Relaxed structures: Fmmm Cs2P3(001) on P42/mnm SnO2(100)

2 cells of Cs2P3(001) on 6 of SnO2(100), with [100] along [010]; the film is strained by +0.9% and −3.6% in the plane and +1.2% along its normal. The learned potential PET-MAD placed the film on the substrate, for up to three pairs of terminations. DFT then relaxed up to 6 Å on each side of the interface, with the rest of the substrate held and the rest of the film rigid, and the same atoms of each slab alone.

The interface (24 Cs, 96 O, 36 P and 48 Sn atoms), relaxed in r2SCAN+rVV10:
204
Lattice="0 9.5039 0 -9.6145 0 0 0 0 57.6" pbc="T T F"
O -6.41 1.725 7.012
O -3.206 1.725 7.012
O -0.001 1.725 7.012
O -6.41 6.477 7.012
O -3.206 6.477 7.012
O -0.001 6.477 7.012
Sn -8.013 2.321 8.046
Sn -4.808 2.321 8.046
Sn -1.603 2.321 8.046
Sn -8.013 7.073 8.046
Sn -4.808 7.073 8.046
Sn -1.603 7.073 8.046
O -6.41 3.425 8.905
O -3.205 3.425 8.905
O 0 3.425 8.905
O -6.41 8.177 8.905
O -3.205 8.177 8.905
O 0 8.177 8.905
O -8.013 0.973 9.563
O -4.809 0.973 9.563
O -1.604 0.973 9.563
O -8.013 5.725 9.563
O -4.809 5.725 9.563
O -1.604 5.725 9.563
Sn -6.411 0.005 10.448
Sn -3.206 0.005 10.448
Sn -0.001 0.005 10.448
Sn -6.411 4.757 10.448
Sn -3.206 4.757 10.448
Sn -0.001 4.757 10.448
O -8.013 3.822 11.355
O -4.809 3.822 11.355
O -1.604 3.822 11.355
O -8.013 8.574 11.355
O -4.809 8.574 11.355
O -1.604 8.574 11.355
O -6.41 1.451 11.907
O -3.205 1.451 11.907
O 0 1.451 11.907
O -6.41 6.203 11.907
O -3.205 6.203 11.907
O 0 6.203 11.907
Sn -8.012 2.376 12.82
Sn -4.807 2.376 12.82
Sn -1.602 2.376 12.82
Sn -8.012 7.128 12.82
Sn -4.807 7.128 12.82
Sn -1.602 7.128 12.82
O -6.41 3.3 13.743
O -3.205 3.3 13.743
O 0 3.3 13.743
O -6.41 8.052 13.743
O -3.205 8.052 13.743
O 0 8.052 13.743
O -8.012 0.923 14.272
O -4.807 0.923 14.272
O -1.602 0.923 14.272
O -8.012 5.676 14.272
O -4.807 5.676 14.272
O -1.602 5.676 14.272
Sn -6.41 0 15.196
Sn -3.205 0 15.196
Sn 0 0 15.196
Sn -6.41 4.752 15.196
Sn -3.205 4.752 15.196
Sn 0 4.752 15.196
O -8.012 3.828 16.119
O -4.807 3.828 16.119
O -1.602 3.828 16.119
O -8.012 8.58 16.119
O -4.807 8.58 16.119
O -1.602 8.58 16.119
O -6.41 1.452 16.648
O -3.205 1.452 16.648
O 0 1.452 16.648
O -6.41 6.204 16.648
O -3.205 6.204 16.648
O 0 6.204 16.648
Sn -8.012 2.376 17.572
Sn -4.807 2.376 17.572
Sn -1.602 2.376 17.572
Sn -8.012 7.128 17.572
Sn -4.807 7.128 17.572
Sn -1.602 7.128 17.572
O -6.41 3.3 18.495
O -3.205 3.3 18.495
O 0 3.3 18.495
O -6.41 8.052 18.495
O -3.205 8.052 18.495
O 0 8.052 18.495
O -8.012 0.923 19.024
O -4.807 0.923 19.024
O -1.602 0.923 19.024
O -8.012 5.676 19.024
O -4.807 5.676 19.024
O -1.602 5.676 19.024
Sn -6.41 0 19.948
Sn -3.205 0 19.948
Sn 0 0 19.948
Sn -6.41 4.752 19.948
Sn -3.205 4.752 19.948
Sn 0 4.752 19.948
O -8.011 3.832 20.883
O -4.809 3.832 20.881
O -1.6 3.833 20.884
O -8.014 8.585 20.883
O -4.805 8.585 20.88
O -1.603 8.585 20.882
O -6.41 1.431 21.435
O -3.203 1.44 21.421
O 0.001 1.441 21.426
O -6.412 6.193 21.421
O -3.203 6.183 21.433
O 0 6.193 21.425
Sn -8.015 2.375 22.32
Sn -4.801 2.373 22.315
Sn -1.601 2.379 22.325
Sn -8.014 7.131 22.325
Sn -4.813 7.127 22.312
Sn -1.598 7.129 22.319
O -3.206 3.342 23.239
O -6.41 8.093 23.237
O -9.607 3.33 23.264
O -6.407 3.311 23.257
O -3.206 8.063 23.254
O -0.006 8.085 23.262
O -1.619 1.029 23.857
O -8.025 1.063 23.903
O -4.801 1.057 23.89
O -7.998 5.787 23.865
O -4.813 5.799 23.875
O -1.584 5.82 23.903
Sn -9.597 4.704 24.744
Sn -6.389 4.681 24.716
Sn -3.192 4.734 24.697
Sn -3.224 9.427 24.722
Sn -6.42 9.473 24.707
Sn -0.018 9.465 24.736
O -1.607 4.081 25.788
O -4.768 4.151 25.844
O -8.018 8.842 25.802
O -4.842 8.859 25.815
O -7.982 4.248 25.892
O -1.623 9.011 25.898
Cs -2.78 2.272 27.754
Cs -7.076 6.891 27.755
P -0.206 4.661 29.643
P -5.005 9.408 29.672
P -0.243 2.822 30.744
P -4.986 1.744 30.769
P -0.164 6.494 30.752
P -5.022 7.567 30.768
Cs -6.973 4.605 31.737
Cs -3.045 4.701 31.747
Cs -7.859 9.448 31.717
Cs -2.155 9.363 31.729
P -4.967 1.76 32.895
P -0.24 2.798 32.873
P -0.154 6.51 32.88
P -5.048 7.545 32.893
P -0.206 4.652 34.001
P -5.014 9.404 34.001
Cs -7.405 2.278 35.629
Cs -2.593 2.274 35.631
Cs -7.4 7.026 35.631
Cs -2.598 7.03 35.629
P -4.988 4.655 37.257
P -0.181 9.407 37.257
P -0.188 1.753 38.346
P -5.004 2.804 38.345
P -4.996 6.505 38.346
P -0.196 7.556 38.345
Cs -7.829 4.652 39.413
Cs -2.17 4.657 39.419
Cs -6.977 9.409 39.419
Cs -3.022 9.404 39.413
P -0.181 1.75 40.488
P -4.994 2.802 40.488
P -4.988 6.502 40.488
P -0.186 7.554 40.488
P -5.014 4.652 41.574
P -0.206 9.404 41.574
Cs -7.4 2.274 43.205
Cs -2.598 2.278 43.203
Cs -7.405 7.03 43.203
Cs -2.593 7.026 43.205
P -0.181 4.655 44.83
P -4.988 9.407 44.83
P -4.979 1.754 45.924
P -0.223 2.803 45.923
P -0.172 6.505 45.924
P -5.03 7.555 45.923
Cs -6.97 4.617 46.982
Cs -3.031 4.694 46.977
Cs -7.838 9.446 46.977
Cs -2.163 9.37 46.982
P -5.001 1.743 48.064
P -0.184 2.811 48.064
P -0.193 6.495 48.064
P -4.992 7.563 48.064
P -0.2 4.654 49.144
P -5.007 9.406 49.144
Cs -2.58 2.268 50.564
Cs -7.387 7.02 50.564

The strained slab of Fmmm Cs2P3(001) alone (24 Cs and 36 P atoms), relaxed in r2SCAN+rVV10:
60
Lattice="0 9.5039 0 -9.6145 0 0 0 0 35.84" pbc="T T F"
Cs -2.609 2.275 6.873
Cs -7.401 7.004 6.872
P -0.202 4.647 8.168
P -5.009 9.399 8.167
P -5.048 1.749 9.264
P -0.171 2.793 9.265
P -0.238 6.502 9.264
P -4.978 7.545 9.264
Cs -7.004 4.597 10.367
Cs -3.018 4.697 10.367
Cs -2.196 9.35 10.364
Cs -7.826 9.448 10.364
P -4.952 1.749 11.413
P -0.262 2.794 11.413
P -0.143 6.502 11.413
P -5.064 7.546 11.413
P -0.207 4.648 12.505
P -5.015 9.4 12.505
Cs -7.407 2.273 14.134
Cs -2.594 2.269 14.136
Cs -7.401 7.021 14.136
Cs -2.599 7.025 14.134
P -4.989 4.651 15.761
P -0.182 9.403 15.761
P -5.005 2.8 16.849
P -0.198 7.552 16.849
P -0.189 1.748 16.851
P -4.997 6.5 16.851
Cs -7.83 4.647 17.918
Cs -2.171 4.653 17.923
Cs -6.978 9.405 17.923
Cs -3.023 9.399 17.918
P -0.182 1.745 18.993
P -4.995 2.797 18.993
P -4.989 6.497 18.993
P -0.187 7.549 18.993
P -5.015 4.648 20.079
P -0.207 9.4 20.079
Cs -7.401 2.269 21.71
Cs -2.599 2.273 21.708
Cs -7.407 7.025 21.708
Cs -2.594 7.021 21.71
P -0.182 4.651 23.335
P -4.989 9.403 23.335
P -4.98 1.749 24.429
P -0.224 2.798 24.428
P -0.173 6.501 24.429
P -5.032 7.55 24.428
Cs -6.971 4.613 25.487
Cs -3.032 4.69 25.482
Cs -7.84 9.442 25.482
Cs -2.164 9.365 25.487
P -5.002 1.739 26.569
P -0.186 2.807 26.569
P -0.195 6.491 26.569
P -4.993 7.559 26.569
P -0.201 4.649 27.648
P -5.008 9.401 27.648
Cs -2.581 2.264 29.069
Cs -7.388 7.016 29.069
